Relaxed structures: Pm-3m TbHg(100) on P-6m2 MoC(10-11)

4 cells of TbHg(100) on 5 of MoC(10-11), with [001] along [10-1-2]; the film is strained by +2.3% and −1.6% in the plane and −0.4% along its normal. The learned potential PET-MAD placed the film on the substrate, for up to three pairs of terminations. DFT then relaxed up to 6 Å on each side of the interface, with the rest of the substrate held and the rest of the film rigid, and the same atoms of each slab alone.

The interface (35 C, 16 Hg, 35 Mo and 16 Tb atoms), relaxed in r2SCAN+rVV10:
102
Lattice="0 7.5621 0 -7.2719 3.781 0 0 0 40.32" pbc="T T F"
C -2.91 2.817 7.057
C -0.002 2.817 7.057
C -4.365 6.598 7.057
C -1.456 6.598 7.057
C -5.819 10.379 7.057
Mo -1.453 1.29 7.301
Mo -5.816 5.071 7.301
Mo -2.907 5.071 7.301
Mo -7.27 8.852 7.301
Mo -4.362 8.852 7.301
C -0.001 0.755 8.868
C -4.364 4.536 8.868
C -1.456 4.536 8.868
C -5.819 8.317 8.868
C -2.91 8.317 8.868
Mo -2.91 2.921 9.144
Mo -0.002 2.921 9.144
Mo -4.365 6.702 9.144
Mo -1.456 6.702 9.144
Mo -5.819 10.483 9.144
C -4.365 2.423 10.727
C -1.457 2.423 10.727
C -5.82 6.204 10.727
C -2.911 6.204 10.727
C -0.002 6.204 10.727
Mo -0.001 0.83 11.035
Mo -4.364 4.611 11.035
Mo -1.455 4.611 11.035
Mo -5.818 8.393 11.035
Mo -2.909 8.393 11.035
C -5.817 4.138 12.592
C -2.909 4.138 12.592
C 0 4.138 12.592
C -4.363 7.919 12.592
C -1.454 7.919 12.592
Mo -4.363 2.527 12.905
Mo -1.454 2.527 12.905
Mo -5.817 6.308 12.905
Mo -2.909 6.308 12.905
Mo 0 6.308 12.905
C -2.908 2.029 14.469
C -7.271 5.816 14.488
C -4.364 5.815 14.488
C -1.455 5.809 14.47
C -5.817 9.584 14.465
Mo -5.817 4.209 14.773
Mo -2.905 4.209 14.772
Mo -7.271 7.982 14.779
Mo -4.362 7.982 14.78
Mo -1.455 7.989 14.773
C -4.353 3.702 16.306
C -0.006 7.484 16.308
C -1.446 3.703 16.355
C -5.817 7.497 16.386
C -2.915 7.485 16.359
Mo -2.89 2.087 16.65
Mo -5.815 9.636 16.629
Mo -7.26 5.897 16.704
Mo -4.373 5.899 16.706
Mo -1.47 5.87 16.652
C -0.046 5.354 18.231
C -4.319 9.136 18.232
C -1.425 1.624 18.269
C -2.936 5.405 18.271
Mo -4.447 3.719 18.371
C -5.818 5.462 18.427
Mo -7.187 11.279 18.375
Mo -1.579 3.79 18.47
Mo -5.82 7.637 18.524
Mo -2.783 7.573 18.475
Tb -0.296 1.872 20.462
Tb -4.093 5.65 20.464
Tb -0.405 5.624 20.656
Tb -3.979 9.412 20.654
Hg -2.22 7.529 22.339
Hg -5.829 3.738 22.42
Hg -2.177 3.752 22.354
Hg -5.822 7.531 22.363
Tb -0.383 1.866 24.186
Tb -4.002 5.649 24.187
Tb -0.375 5.656 24.238
Tb -4.01 9.436 24.241
Hg -5.828 3.761 26.012
Hg -2.192 3.761 26.012
Hg -5.828 7.542 26.012
Hg -2.192 7.542 26.012
Tb -0.374 1.87 27.852
Tb -4.01 5.651 27.852
Tb -0.374 5.651 27.852
Tb -4.01 9.432 27.852
Hg -5.826 3.766 29.685
Hg -2.191 3.766 29.685
Hg -5.826 7.547 29.685
Hg -2.191 7.547 29.685
Tb -0.376 1.865 31.561
Tb -4.012 5.646 31.561
Tb -0.376 5.646 31.561
Tb -4.012 9.427 31.561
Hg -5.831 3.753 33.2
Hg -2.195 3.753 33.2
Hg -5.831 7.534 33.2
Hg -2.195 7.535 33.2

The strained slab of Pm-3m TbHg(100) alone (16 Hg and 16 Tb atoms), relaxed in r2SCAN+rVV10:
32
Lattice="0 7.5621 0 -7.2719 3.781 0 0 0 25.92" pbc="T T F"
Tb -0.378 1.958 6.781
Tb -4.014 5.739 6.781
Tb -0.378 5.739 6.781
Tb -4.014 9.52 6.781
Hg -5.832 3.849 8.31
Hg -2.196 3.849 8.31
Hg -5.832 7.63 8.31
Hg -2.196 7.63 8.31
Tb -0.379 1.957 10.292
Tb -4.015 5.738 10.292
Tb -0.379 5.738 10.292
Tb -4.015 9.519 10.292
Hg -5.833 3.848 12.074
Hg -2.197 3.848 12.074
Hg -5.833 7.628 12.074
Hg -2.197 7.628 12.074
Tb -0.379 1.957 13.915
Tb -4.015 5.738 13.915
Tb -0.379 5.738 13.915
Tb -4.015 9.519 13.915
Hg -5.831 3.853 15.748
Hg -2.195 3.853 15.748
Hg -5.831 7.634 15.748
Hg -2.195 7.634 15.748
Tb -0.381 1.952 17.624
Tb -4.017 5.733 17.624
Tb -0.381 5.733 17.624
Tb -4.017 9.514 17.624
Hg -5.836 3.84 19.262
Hg -2.2 3.84 19.262
Hg -5.836 7.621 19.262
Hg -2.2 7.621 19.262
